Relaxed structures: V7Ru

In V7Ru, one V atom in 28 (next to 8 V) was replaced by Mn or Nb. All runs used one cell of 32 atoms, in which the atoms and the lattice relaxed.

V7Ru (Im-3m), relaxed in GAM (VASP):
{"group": "Im-3m", "cell": {"a": 5.991}, "sites": [["Ru", "2a", 0, 0, 0], ["V", "6b", 0, 0, 0.5], ["V", "8c", 0.25, 0.25, 0.25]]}

Mn substituting for V (next to 8 V) in V7Ru (Im-3m), 1 in 28, relaxed in r2SCAN (our DFT code):
{"group": "I4/mmm", "cell": {"a": 8.398, "c": 11.856}, "sites": [["Mn", "2a", 0, 0, 0], ["Ru", "4c", 0, 0.5, 0], ["Ru", "4e", 0, 0, 0.2494], ["V", "2b", 0, 0, 0.5], ["V", "4d", 0, 0.5, 0.25], ["V", "8f", 0.25, 0.25, 0.25], ["V", "8h", 0.2488, 0.2488, 0.5], ["V", "16n", 0, 0.2465, 0.1229], ["V", "16n", 0, 0.2513, 0.3744]]}

Mn substituting for V (next to 8 V) in V7Ru (Im-3m), 1 in 28, relaxed in PBEsol (our DFT code):
{"group": "I4/mmm", "cell": {"a": 8.338, "c": 11.778}, "sites": [["Mn", "2a", 0, 0, 0], ["Ru", "4c", 0, 0.5, 0], ["Ru", "4e", 0, 0, 0.2493], ["V", "2b", 0, 0, 0.5], ["V", "4d", 0, 0.5, 0.25], ["V", "8f", 0.25, 0.25, 0.25], ["V", "8h", 0.2496, 0.2496, 0.5], ["V", "16n", 0, 0.247, 0.1232], ["V", "16n", 0, 0.2511, 0.3745]]}

Mn substituting for V (next to 8 V) in V7Ru (Im-3m), 1 in 28, relaxed in GAM (VASP):
{"group": "I4/mmm", "cell": {"a": 8.455, "c": 11.934}, "sites": [["Mn", "2a", 0, 0, 0], ["Ru", "4c", 0, 0.5, 0], ["Ru", "4e", 0, 0, 0.2494], ["V", "2b", 0, 0, 0.5], ["V", "4d", 0, 0.5, 0.25], ["V", "8f", 0.25, 0.25, 0.25], ["V", "8h", 0.2487, 0.2487, 0.5], ["V", "16n", 0, 0.2469, 0.1231], ["V", "16n", 0, 0.251, 0.3745]]}

Mn substituting for V (next to 8 V) in V7Ru (Im-3m), 1 in 28, relaxed in HSE06 (our DFT code):
{"group": "I4/mmm", "cell": {"a": 8.359, "c": 11.77}, "sites": [["Mn", "2a", 0, 0, 0], ["Ru", "4c", 0, 0.5, 0], ["Ru", "4e", 0, 0, 0.2494], ["V", "2b", 0, 0, 0.5], ["V", "4d", 0, 0.5, 0.25], ["V", "8f", 0.25, 0.25, 0.25], ["V", "8h", 0.2473, 0.2473, 0.5], ["V", "16n", 0, 0.2455, 0.1224], ["V", "16n", 0, 0.2522, 0.374]]}

Nb substituting for V (next to 8 V) in V7Ru (Im-3m), 1 in 28, relaxed in r2SCAN (our DFT code):
{"group": "I4/mmm", "cell": {"a": 8.442, "c": 11.957}, "sites": [["Nb", "2a", 0, 0, 0], ["Ru", "4c", 0, 0.5, 0], ["Ru", "4e", 0, 0, 0.2525], ["V", "2b", 0, 0, 0.5], ["V", "4d", 0, 0.5, 0.25], ["V", "8f", 0.25, 0.25, 0.25], ["V", "8h", 0.2471, 0.2471, 0.5], ["V", "16n", 0, 0.2493, 0.3753], ["V", "16n", 0, 0.2539, 0.1272]]}

Nb substituting for V (next to 8 V) in V7Ru (Im-3m), 1 in 28, relaxed in PBEsol (our DFT code):
{"group": "I4/mmm", "cell": {"a": 8.382, "c": 11.872}, "sites": [["Nb", "2a", 0, 0, 0], ["Ru", "4c", 0, 0.5, 0], ["Ru", "4e", 0, 0, 0.2525], ["V", "2b", 0, 0, 0.5], ["V", "4d", 0, 0.5, 0.25], ["V", "8f", 0.25, 0.25, 0.25], ["V", "8h", 0.2473, 0.2473, 0.5], ["V", "16n", 0, 0.2495, 0.3754], ["V", "16n", 0, 0.2536, 0.1272]]}

Nb substituting for V (next to 8 V) in V7Ru (Im-3m), 1 in 28, relaxed in GAM (VASP):
{"group": "I4/mmm", "cell": {"a": 8.502, "c": 12.034}, "sites": [["Nb", "2a", 0, 0, 0], ["Ru", "4c", 0, 0.5, 0], ["Ru", "4e", 0, 0, 0.2517], ["V", "2b", 0, 0, 0.5], ["V", "4d", 0, 0.5, 0.25], ["V", "8f", 0.25, 0.25, 0.25], ["V", "8h", 0.248, 0.248, 0.5], ["V", "16n", 0, 0.2494, 0.3752], ["V", "16n", 0, 0.254, 0.1271]]}

Nb substituting for V (next to 8 V) in V7Ru (Im-3m), 1 in 28, relaxed in HSE06 (our DFT code):
{"group": "I4/mmm", "cell": {"a": 8.387, "c": 11.919}, "sites": [["Nb", "2a", 0, 0, 0], ["Ru", "4c", 0, 0.5, 0], ["Ru", "4e", 0, 0, 0.2523], ["V", "2b", 0, 0, 0.5], ["V", "4d", 0, 0.5, 0.25], ["V", "8f", 0.25, 0.25, 0.25], ["V", "8h", 0.2459, 0.2459, 0.5], ["V", "16n", 0, 0.2482, 0.3754], ["V", "16n", 0, 0.2552, 0.1279]]}
